Relaxed structures from a DFT study of Si on C's site near the interface of SiO2 on 4H-SiC(1-100)

They can include metastable forms and reference structures, such as a clean host or a free molecule. Learned potentials proposed many of the starting structures, and made any amorphous part.

A periodic cell (C79H4O69Si113, charge -1, net moment 1 μB), relaxed in HSE06:
265
Lattice="12.3112 0 0 0 10.0772 0 -0.1149 0.7693 25.09" pbc="T T T"
Si 7.607 5.171 0.19
Si 4.507 5.286 0.188
C 7.749 7.077 0.2
C 4.585 7.199 0.171
H 3.01 10.029 0.183
Si 1.459 5.291 0.322
C 1.47 7.181 0.25
Si 10.727 5.147 0.369
C 10.725 7.038 0.382
Si 6.072 2.697 1.147
Si 3.006 2.788 1.13
C 9.129 4.543 1.137
C 6.055 4.583 1.054
Si 3.034 7.764 1.144
Si 6.146 7.775 1.062
Si 12.273 2.647 1.167
Si 9.161 2.698 1.238
C 12.28 4.534 1.18
C 3.013 4.681 1.191
Si 9.193 7.759 1.21
Si 12.261 7.759 1.199
C 3.019 9.632 1.207
C 12.212 9.637 1.206
C 6.144 9.659 1.17
C 9.168 9.655 1.193
Si 4.567 0.206 2.032
C 1.507 2.089 2.034
C 4.527 2.106 2.008
Si 1.476 0.196 2.053
Si 7.639 0.194 2.1
Si 10.7 0.188 2.107
C 7.606 2.09 2.07
C 10.721 2.082 2.076
Si 6.084 5.222 2.878
Si 9.153 5.215 2.923
C 3.027 7.141 2.925
C 6.123 7.121 2.854
Si 12.258 5.202 2.955
Si 3.018 5.254 2.955
C 9.182 7.111 2.954
C 12.261 7.102 2.951
Si 1.486 2.709 3.821
Si 4.54 2.714 3.803
Si 7.619 2.71 3.83
Si 10.715 2.706 3.838
C 1.485 4.599 3.843
C 4.558 4.605 3.804
C 7.614 4.598 3.798
C 10.701 4.593 3.814
Si 7.635 7.74 3.816
Si 10.722 7.735 3.844
Si 1.486 7.75 3.834
Si 4.576 7.756 3.789
C 1.472 9.638 3.826
C 4.566 9.645 3.807
C 7.638 9.628 3.849
C 10.709 9.624 3.857
Si 3.018 0.188 4.707
Si 6.092 0.192 4.712
Si 9.173 0.186 4.735
Si 12.253 0.189 4.729
C 3.014 2.085 4.701
C 6.078 2.085 4.688
C 9.166 2.083 4.701
C 12.256 2.085 4.708
Si 1.473 5.23 5.62
Si 4.553 5.232 5.584
Si 7.622 5.231 5.582
Si 10.705 5.228 5.597
C 1.48 7.124 5.609
C 4.564 7.128 5.569
C 7.632 7.122 5.584
C 10.715 7.119 5.609
Si 3.004 2.71 6.479
Si 6.08 2.708 6.461
Si 9.168 2.709 6.475
Si 12.244 2.709 6.488
C 3.018 4.601 6.491
C 6.084 4.596 6.454
C 9.166 4.599 6.465
C 12.235 4.6 6.491
Si 3.025 7.747 6.488
Si 9.171 7.748 6.486
Si 12.248 7.747 6.507
Si 6.098 7.751 6.472
C 3.011 9.635 6.478
C 6.093 9.638 6.476
C 9.177 9.636 6.495
C 12.249 9.635 6.496
C 4.543 2.084 7.333
C 7.623 2.084 7.331
C 1.465 2.086 7.367
C 10.703 2.091 7.36
Si 1.472 10.269 7.386
Si 4.55 10.267 7.36
Si 7.634 10.268 7.366
Si 10.715 10.273 7.39
Si 6.082 5.229 8.224
Si 9.168 5.233 8.247
C 6.105 7.123 8.232
Si 3.015 5.227 8.284
Si 12.224 5.228 8.279
C 3.026 7.123 8.267
C 9.171 7.126 8.252
C 12.239 7.123 8.283
Si 4.534 2.708 9.102
Si 7.618 2.712 9.099
C 1.45 4.59 9.141
C 4.574 4.598 9.15
C 7.616 4.6 9.075
Si 4.587 7.745 9.14
Si 7.637 7.753 9.141
C 4.552 9.629 9.117
C 7.642 9.637 9.132
Si 1.444 2.697 9.158
Si 10.703 2.714 9.15
C 10.68 4.608 9.18
Si 1.479 7.751 9.159
Si 10.691 7.757 9.17
C 1.466 9.638 9.157
C 10.72 9.642 9.16
C 6.07 2.073 9.934
C 3.005 2.064 9.979
C 9.147 2.083 9.977
Si 3.016 10.246 10.033
Si 6.088 10.268 9.986
Si 9.183 10.278 10.03
C 12.218 2.1 10.059
Si 12.251 10.279 10.091
Si 7.61 5.241 10.825
Si 1.448 5.234 10.909
C 1.486 7.126 10.927
C 4.649 7.121 10.912
C 7.646 7.137 10.918
Si 4.623 5.233 10.956
Si 10.665 5.265 10.985
C 10.659 7.149 10.96
Si 3.008 2.738 11.728
Si 6.046 2.679 11.683
Si 9.147 2.684 11.746
C 3.027 4.633 11.701
C 6.106 9.679 11.749
C 6.18 4.555 11.831
C 9.077 4.567 11.756
Si 3.092 7.696 11.767
Si 12.229 7.74 11.79
Si 6.147 7.811 11.82
Si 9.141 7.824 11.846
C 3.058 9.56 11.78
C 9.189 9.692 11.816
Si 12.173 2.768 11.897
C 12.194 4.671 11.875
C 12.245 9.59 11.865
C 4.561 2.109 12.614
C 7.572 2.117 12.581
Si 4.561 10.297 12.644
Si 7.62 10.339 12.635
C 10.616 2.073 12.667
Si 1.53 10.058 12.769
Si 10.74 10.287 12.777
O 8.661 4.962 13.112
O 3.286 6.927 13.217
Si 1.492 2.147 13.335
O 12.172 7.065 13.284
Si 2.996 5.335 13.405
Si 7.13 4.436 13.493
O 6.376 7.505 13.452
O 8.955 7.579 13.483
Si 0.055 5.473 13.574
H 10.598 2.479 13.685
O 7.329 2.828 13.823
H 4.593 9.833 14.049
O 1.554 5.205 14.117
O 1.766 9.146 14.11
Si 4.035 2.797 14.248
O 7.592 9.745 14.158
O 4.039 4.451 14.267
Si 7.648 8.122 14.309
O 10.861 9.807 14.357
O 2.537 2.306 14.655
O 11.425 5.097 14.84
O 6.563 5.021 14.855
O 4.91 2.331 15.508
Si 1.802 8.76 15.652
O 2.816 7.498 15.881
O 7.675 7.861 15.908
Si 11.238 9.396 15.883
O 0.246 8.447 16.031
Si 11.513 4.684 16.396
Si 6.281 5.111 16.439
O 11.142 3.112 16.491
O 5.246 6.351 16.589
O 9.978 8.724 16.617
O 2.388 9.981 16.576
O 11.608 0.612 16.762
Si 4.074 7.392 16.909
Si 4.5 2.837 16.985
O 7.768 5.219 16.994
O 3.176 3.761 17.135
O 0.685 4.868 17.063
O 4.685 8.91 17.075
Si 8.529 8.366 17.223
O 5.706 3.86 17.316
O 10.417 5.487 17.267
Si 11.824 2.012 17.455
Si 3.646 10.072 17.599
O 1.07 2.366 17.703
O 4.306 1.458 17.82
Si 1.72 3.848 17.803
Si 8.969 5.539 17.981
O 7.796 9.627 17.993
O 3.378 7.007 18.326
O 8.71 7.132 18.303
O 11.151 2.105 18.916
O 8.904 4.388 19.14
O 3.166 9.577 19.071
O 1.91 4.275 19.357
Si 8.046 10.219 19.514
Si 3.366 8.044 19.564
O 9.617 9.817 19.647
O 7.915 1.806 19.781
O 4.831 7.9 20.209
Si 8.59 3.272 20.298
O 11.719 8.183 20.359
Si 11.333 2.171 20.516
O 2.11 7.688 20.486
O 7.056 9.35 20.519
Si 1.267 4.34 20.833
Si 10.699 9.396 20.763
O 9.95 2.817 21.05
O 0.24 3.104 21.005
O 0.466 5.753 20.986
O 11.557 0.663 21.075
Si 0.644 7.364 21.06
Si 6.135 8.118 21.116
O 6.93 6.705 21.263
O 7.814 4.202 21.424
O 2.461 4.162 21.947
O 9.707 8.979 21.96
Si 7.804 5.662 22.164
O 9.241 6.441 22.356
O 0.629 7.875 22.582
O 5.516 8.37 22.584
Si 9.384 7.899 23.082
O 2.922 8.975 23.138
Si 2.732 4.519 23.5
Si 4.458 8.942 23.639
O 7.314 5.474 23.712
Si 1.389 8.785 23.659
O 0.735 10.29 23.698
O 4.076 5.433 23.768
O 4.934 10.512 23.759
O 7.62 0.905 23.88
O 10.466 0.87 23.913
O 1.441 5.421 23.913
O 8.011 8.245 23.922
H 10.661 5.506 24.046
O 10.651 8.116 24.069
Si 11.957 1.031 24.581
Si 6.146 1.126 24.573
Si 9.043 1.209 24.623
O 2.843 3.272 24.572
O -0.115 2.647 24.778
O 5.935 2.733 24.757
O 9.056 2.829 24.827

A periodic cell (C79H4O69Si113, charge -2), relaxed in HSE06:
265
Lattice="12.3112 0 0 0 10.0772 0 -0.1149 0.7693 25.09" pbc="T T T"
Si 7.606 5.169 0.191
Si 4.504 5.285 0.188
C 7.748 7.075 0.199
C 1.466 7.179 0.248
C 4.582 7.197 0.169
H 3.007 10.028 0.182
Si 1.456 5.289 0.323
Si 10.723 5.144 0.372
C 10.723 7.037 0.384
Si 6.068 2.695 1.145
Si 3.002 2.786 1.129
C 9.125 4.542 1.138
C 6.052 4.582 1.051
Si 3.03 7.763 1.145
Si 6.144 7.774 1.063
Si 12.27 2.644 1.168
Si 9.157 2.696 1.239
C 12.277 4.532 1.18
C 3.01 4.679 1.189
Si 9.191 7.757 1.212
Si 12.259 7.757 1.202
C 3.015 9.631 1.206
C 12.209 9.635 1.206
C 6.14 9.657 1.169
C 9.164 9.653 1.194
Si 4.563 0.205 2.034
C 1.505 2.087 2.032
C 4.523 2.104 2.005
Si 1.474 0.194 2.056
Si 7.634 0.192 2.103
Si 10.697 0.186 2.11
C 7.6 2.088 2.066
C 10.717 2.08 2.074
Si 6.08 5.22 2.88
Si 9.149 5.212 2.927
C 3.023 7.139 2.923
C 6.12 7.119 2.852
Si 12.255 5.199 2.959
Si 3.014 5.252 2.958
C 9.178 7.109 2.954
C 12.259 7.1 2.951
Si 1.484 2.707 3.823
Si 4.536 2.712 3.805
Si 7.612 2.708 3.83
Si 10.711 2.704 3.84
C 1.482 4.597 3.842
C 4.554 4.603 3.803
C 7.608 4.596 3.797
C 10.697 4.592 3.814
Si 1.484 7.748 3.839
Si 7.631 7.738 3.819
Si 10.718 7.733 3.848
Si 4.572 7.755 3.792
C 1.47 9.636 3.825
C 4.562 9.643 3.806
C 7.632 9.626 3.847
C 10.705 9.622 3.856
Si 3.015 0.187 4.712
Si 6.087 0.19 4.717
Si 9.168 0.185 4.737
Si 12.25 0.187 4.733
C 3.012 2.083 4.699
C 6.072 2.083 4.689
C 9.158 2.081 4.692
C 12.253 2.084 4.704
Si 1.47 5.227 5.625
Si 4.548 5.229 5.59
Si 7.616 5.229 5.587
Si 10.701 5.225 5.601
C 1.477 7.122 5.608
C 4.56 7.126 5.568
C 7.626 7.121 5.582
C 10.711 7.117 5.608
Si 3.001 2.707 6.485
Si 6.071 2.706 6.471
Si 9.16 2.708 6.47
Si 12.241 2.707 6.491
C 3.015 4.6 6.491
C 6.079 4.594 6.456
C 9.159 4.598 6.462
C 12.232 4.598 6.489
Si 3.021 7.745 6.495
Si 6.092 7.749 6.478
Si 9.167 7.746 6.489
Si 12.246 7.746 6.513
C 3.008 9.632 6.478
C 6.087 9.636 6.477
C 9.171 9.633 6.491
C 12.246 9.634 6.494
C 4.536 2.083 7.342
C 7.618 2.082 7.328
C 10.69 2.091 7.34
C 1.466 2.085 7.362
Si 1.47 10.269 7.393
Si 4.544 10.267 7.369
Si 7.63 10.267 7.369
Si 10.71 10.274 7.391
Si 6.074 5.224 8.234
C 6.1 7.12 8.233
C 9.166 7.123 8.248
Si 3.009 5.222 8.295
Si 9.165 5.231 8.251
Si 12.223 5.225 8.285
C 3.023 7.119 8.268
C 12.238 7.121 8.282
Si 4.515 2.702 9.128
Si 7.613 2.709 9.104
Si 10.695 2.71 9.138
C 1.446 4.587 9.142
C 7.612 4.598 9.075
Si 4.58 7.743 9.149
Si 7.634 7.751 9.143
C 4.547 9.627 9.121
C 7.639 9.635 9.128
Si 1.441 2.689 9.168
C 4.567 4.594 9.156
C 10.676 4.606 9.176
Si 1.477 7.751 9.169
Si 10.688 7.754 9.172
C 1.466 9.634 9.156
C 10.715 9.637 9.152
C 6.067 2.07 9.933
C 2.992 2.065 10.013
C 9.144 2.082 9.971
C 12.195 2.089 9.999
Si 3.01 10.252 10.049
Si 6.085 10.267 9.988
Si 9.183 10.279 10.028
Si 12.246 10.284 10.084
Si 7.61 5.236 10.829
Si 1.444 5.228 10.919
C 1.486 7.127 10.932
C 4.642 7.118 10.916
C 7.646 7.135 10.917
Si 4.605 5.224 10.971
Si 10.677 5.256 10.993
C 10.662 7.15 10.954
Si 6.046 2.671 11.688
Si 9.182 2.684 11.747
C 3.011 4.627 11.709
C 6.11 9.674 11.746
Si 2.918 2.722 11.82
C 6.177 4.55 11.83
C 9.08 4.568 11.756
Si 3.086 7.701 11.785
Si 6.144 7.809 11.817
Si 9.147 7.825 11.84
Si 12.233 7.752 11.793
C 3.052 9.566 11.79
C 9.194 9.693 11.809
Si -0.025 2.726 11.867
C 12.2 4.663 11.874
C 12.255 9.603 11.863
C 4.569 2.098 12.609
C 7.595 2.119 12.57
C 10.67 2.075 12.638
Si 4.561 10.299 12.643
Si 7.626 10.342 12.626
Si 1.53 10.152 12.779
Si 10.754 10.298 12.764
O 8.655 4.97 13.109
O 3.307 6.912 13.219
O 12.139 7.064 13.277
Si 2.976 5.317 13.415
Si 7.128 4.429 13.489
O 6.379 7.504 13.45
O 8.958 7.582 13.478
Si 1.518 2.216 13.551
Si 0.051 5.47 13.567
H 10.684 2.49 13.654
O 7.353 2.827 13.816
H 4.611 9.812 14.041
O 1.753 9.17 14.101
O 1.543 5.292 14.153
O 7.595 9.748 14.151
Si 4.053 2.741 14.264
O 3.986 4.406 14.286
Si 7.65 8.126 14.297
O 10.843 9.807 14.349
O 2.696 2.059 14.832
O 6.546 5.015 14.849
O 11.41 5.102 14.836
O 5.057 2.429 15.497
Si 1.787 8.757 15.631
O 2.814 7.501 15.857
O 7.678 7.867 15.901
Si 11.237 9.395 15.865
O 0.229 8.43 16.012
Si 11.514 4.685 16.384
Si 6.274 5.119 16.433
O 11.136 3.116 16.5
O 5.253 6.375 16.578
O 9.978 8.737 16.622
O 2.338 9.938 16.626
O 11.618 0.609 16.75
Si 4.071 7.411 16.878
Si 4.521 2.866 16.952
O 7.775 5.224 16.968
O 4.68 8.93 17.043
O 3.186 3.783 17.12
O 0.683 4.87 17.06
Si 8.529 8.369 17.212
O 10.423 5.49 17.27
Si 11.835 2.01 17.437
O 5.696 3.908 17.368
Si 3.639 10.086 17.577
O 1.078 2.371 17.697
O 4.296 1.475 17.764
Si 1.731 3.852 17.782
Si 8.967 5.542 17.962
O 7.793 9.627 17.994
O 3.378 7.037 18.305
O 8.704 7.134 18.294
O 11.163 2.089 18.906
O 8.892 4.392 19.128
O 3.222 9.608 19.081
O 1.921 4.276 19.344
Si 3.38 8.065 19.547
Si 8.043 10.22 19.509
O 9.614 9.823 19.652
O 7.912 1.807 19.78
O 4.836 7.881 20.209
Si 8.589 3.276 20.284
O 11.723 8.193 20.355
Si 11.339 2.175 20.501
O 2.115 7.719 20.468
O 7.055 9.352 20.521
Si 1.275 4.346 20.814
Si 10.701 9.403 20.762
O 9.955 2.825 21.03
O 0.241 3.115 20.993
O 0.483 5.765 20.969
Si 0.655 7.376 21.045
O 11.556 0.671 21.079
Si 6.135 8.117 21.114
O 6.937 6.707 21.267
O 7.821 4.203 21.422
O 2.459 4.166 21.942
O 9.713 8.978 21.961
Si 7.81 5.661 22.163
O 9.246 6.44 22.356
O 0.637 7.876 22.572
O 5.514 8.37 22.582
Si 9.387 7.899 23.082
O 2.921 8.978 23.139
Si 2.728 4.52 23.497
Si 4.457 8.941 23.639
O 7.318 5.472 23.71
Si 1.387 8.784 23.658
O 0.731 10.288 23.697
O 4.071 5.435 23.765
O 4.933 10.511 23.757
O 7.617 0.904 23.88
O 10.462 0.868 23.914
O 1.436 5.421 23.911
O 8.014 8.243 23.921
H 10.657 5.503 24.05
O 10.655 8.114 24.07
Si 11.954 1.028 24.583
Si 6.143 1.125 24.574
Si 9.04 1.207 24.625
O 2.839 3.273 24.568
O 12.194 2.645 24.777
O 5.931 2.732 24.753
O 9.052 2.828 24.826

A periodic cell (C80H4O69Si112), relaxed in r2SCAN:
265
Lattice="12.3112 0 0 0 10.0772 0 -0.1149 0.7693 25.09" pbc="T T T"
Si 7.629 5.181 0.183
Si 4.533 5.297 0.168
C 7.764 7.087 0.197
C 1.496 7.2 0.239
C 4.604 7.21 0.161
H 3.039 10.047 0.169
Si 10.756 5.163 0.344
Si 1.486 5.31 0.306
C 10.746 7.054 0.369
C 6.079 4.596 1.046
Si 6.166 7.792 1.049
Si 6.1 2.712 1.127
Si 12.3 2.67 1.147
Si 3.033 2.802 1.116
C 9.159 4.561 1.122
Si 3.058 7.783 1.13
Si 9.189 2.716 1.214
C -0.004 4.556 1.167
C 3.04 4.696 1.178
Si 9.217 7.779 1.191
Si 12.286 7.78 1.178
C 3.047 9.651 1.194
C 6.171 9.675 1.153
C 9.196 9.674 1.171
C 12.239 9.659 1.185
Si 1.502 0.216 2.035
Si 4.597 0.225 2.016
C 1.532 2.109 2.022
C 4.557 2.123 1.997
Si 7.669 0.211 2.081
Si 10.728 0.207 2.087
C 7.637 2.108 2.056
C 10.747 2.102 2.06
C 6.152 7.14 2.849
Si 6.113 5.241 2.866
Si 9.184 5.235 2.906
Si 12.287 5.224 2.939
Si 3.049 5.274 2.94
C 9.211 7.132 2.943
C 12.29 7.125 2.938
C 3.057 7.162 2.917
Si 1.516 2.731 3.805
Si 4.575 2.734 3.788
Si 7.653 2.73 3.815
Si 10.744 2.728 3.82
C 1.515 4.621 3.833
C 4.589 4.625 3.797
C 7.647 4.619 3.79
C 10.731 4.616 3.806
Si 1.516 7.772 3.82
Si 4.606 7.777 3.779
Si 7.667 7.761 3.805
Si 10.752 7.757 3.83
C 7.672 9.649 3.841
C 10.74 9.646 3.846
C 1.503 9.66 3.817
C 4.599 9.665 3.8
Si 3.051 0.21 4.694
Si 6.128 0.212 4.703
Si 9.208 0.208 4.727
Si 12.283 0.21 4.717
C 3.047 2.106 4.688
C 6.116 2.106 4.681
C 9.201 2.105 4.701
C 12.283 2.108 4.697
Si 1.507 5.254 5.606
Si 4.591 5.255 5.573
Si 7.659 5.254 5.572
Si 10.737 5.254 5.584
C 1.513 7.148 5.604
C 7.669 7.146 5.584
C 10.75 7.144 5.604
C 4.599 7.152 5.569
Si 6.126 2.732 6.448
Si 3.044 2.734 6.456
Si 9.204 2.735 6.471
Si 12.274 2.736 6.466
C 3.053 4.625 6.484
C 6.122 4.62 6.454
C 9.202 4.625 6.466
C 12.267 4.626 6.485
Si -0.028 7.772 6.5
Si 3.059 7.771 6.48
Si 6.135 7.774 6.47
Si 9.21 7.774 6.484
C -0.028 9.66 6.496
C 3.047 9.659 6.478
C 6.133 9.661 6.479
C 9.219 9.661 6.501
C 1.496 2.108 7.336
C 4.588 2.105 7.313
C 7.666 2.109 7.343
C 10.742 2.119 7.37
Si 1.508 10.29 7.377
Si 4.589 10.287 7.356
Si 7.677 10.293 7.368
Si 10.757 10.297 7.399
Si 6.123 5.256 8.222
Si 9.203 5.264 8.244
C 6.144 7.149 8.242
Si 3.055 5.256 8.268
Si 12.257 5.262 8.267
C 3.061 7.15 8.271
C -0.033 7.153 8.29
C 9.215 7.156 8.26
Si 1.482 2.733 9.092
Si 4.596 2.732 9.061
Si 7.663 2.738 9.111
Si 10.731 2.749 9.145
C 1.486 4.623 9.13
C 7.657 4.627 9.085
Si 4.62 7.767 9.144
Si 7.681 7.781 9.146
C 4.594 9.65 9.128
C 7.692 9.665 9.143
C 4.61 4.623 9.151
C 10.716 4.643 9.19
Si 1.517 7.777 9.168
Si 10.735 7.789 9.182
C 1.504 9.664 9.166
C 10.772 9.675 9.191
C 3.04 2.076 9.892
C 6.111 2.098 9.941
C -0.038 2.136 10.044
C 9.197 2.113 10.014
Si 3.054 10.246 10.04
Si 6.136 10.292 9.988
Si -0.002 10.304 10.124
Si 9.228 10.305 10.057
Si 7.649 5.266 10.833
Si 1.48 5.281 10.893
C 4.669 7.144 10.928
C 7.691 7.164 10.93
Si 4.661 5.261 10.961
Si 10.701 5.312 10.992
C 1.522 7.157 10.956
C 10.721 7.205 10.991
Si 3.087 2.795 11.539
Si 6.067 2.698 11.696
C 3.044 4.629 11.696
Si 9.225 2.716 11.788
Si 12.244 2.829 11.784
C 6.206 4.571 11.832
C 9.119 4.595 11.773
Si 3.123 7.696 11.821
Si -0.02 7.809 11.844
Si 6.181 7.83 11.818
C 3.075 9.576 11.817
C 6.158 9.702 11.753
C 12.242 4.681 11.873
Si 9.182 7.856 11.88
C 9.248 9.734 11.858
C 0.048 9.694 11.962
O 1.55 2.391 12.247
C 4.485 2.099 12.531
C 7.614 2.138 12.624
Si 4.594 10.296 12.619
C 10.796 2.122 12.705
Si 7.661 10.349 12.679
Si 10.807 10.319 12.835
Si 1.667 10.121 12.987
O 8.675 4.972 13.144
O 3.325 6.847 13.252
O 12.164 7.081 13.314
Si 2.965 5.26 13.443
O 6.37 7.51 13.442
Si 7.128 4.46 13.494
O 8.962 7.585 13.509
Si 0.022 5.485 13.587
C 1.861 1.74 13.703
H 10.755 2.559 13.712
O 7.306 2.854 13.871
H 4.647 9.877 14.036
Si 3.539 2.502 14.098
O 1.506 5.188 14.122
O 1.79 9.034 14.178
O 7.602 9.733 14.193
O 3.772 4.154 14.321
Si 7.631 8.1 14.33
O 10.847 9.839 14.408
O 11.355 5.027 14.788
O 6.514 5.105 14.804
O 4.077 1.871 15.464
Si 1.712 8.648 15.729
O 7.577 7.783 15.914
Si 11.158 9.343 15.932
O 2.679 7.356 15.956
O 0.141 8.36 16.034
O 11.055 3.006 16.433
Si 11.372 4.596 16.353
Si 6.119 4.97 16.363
O 5.065 6.172 16.597
O 9.878 8.633 16.583
O 2.265 9.871 16.661
Si 4.203 2.651 16.875
O 5.544 3.537 16.85
O 11.511 10.585 16.89
Si 3.955 7.261 16.965
O 0.514 4.823 17.076
O 7.505 5.061 17.14
O 10.193 5.374 17.128
O 4.572 8.786 17.104
O 3.03 3.732 17.159
Si 8.439 8.288 17.23
Si 11.725 1.96 17.476
O 0.976 2.321 17.701
Si 3.551 9.958 17.664
Si 1.571 3.827 17.831
O 4.176 1.367 17.876
Si 8.812 5.434 17.973
O 7.732 9.567 17.988
O 8.601 7.037 18.287
O 3.3 6.882 18.398
O 11.067 2.156 18.936
O 3.094 9.459 19.139
O 8.881 4.314 19.159
O 1.772 4.274 19.37
Si 8.023 10.163 19.506
Si 3.329 7.929 19.633
O 9.603 9.753 19.591
O 7.895 1.746 19.79
O 4.822 7.814 20.215
Si 8.563 3.208 20.33
O 11.701 8.12 20.349
Si 11.294 2.136 20.54
O 7.045 9.294 20.517
O 2.099 7.551 20.579
Si 10.682 9.347 20.724
Si 1.198 4.309 20.878
O 11.553 10.685 21.024
O 9.909 2.746 21.11
O 0.205 3.046 21.063
O 0.369 5.7 21.077
Si 0.597 7.307 21.108
Si 6.131 8.06 21.114
O 6.935 6.653 21.252
O 7.799 4.155 21.45
O 2.446 4.147 21.936
O 9.68 8.971 21.928
Si 7.814 5.628 22.165
O 9.248 6.423 22.351
O 0.585 7.892 22.604
O 5.524 8.331 22.583
Si 9.378 7.895 23.061
O 2.935 8.96 23.106
Si 2.749 4.522 23.481
Si 1.403 8.798 23.643
Si 4.471 8.938 23.622
O 4.099 5.437 23.747
O 7.322 5.463 23.716
O 0.772 10.316 23.678
O 4.957 10.508 23.734
O 7.644 0.914 23.851
O 10.496 0.887 23.879
O 1.465 5.438 23.896
O 8.003 8.252 23.894
H 10.7 5.513 24.025
O 10.648 8.147 24.043
Si 6.167 1.133 24.546
Si 11.986 1.054 24.554
Si 9.07 1.223 24.589
O 2.864 3.277 24.56
O 5.957 2.744 24.737
O -0.088 2.674 24.757
O 9.081 2.846 24.802
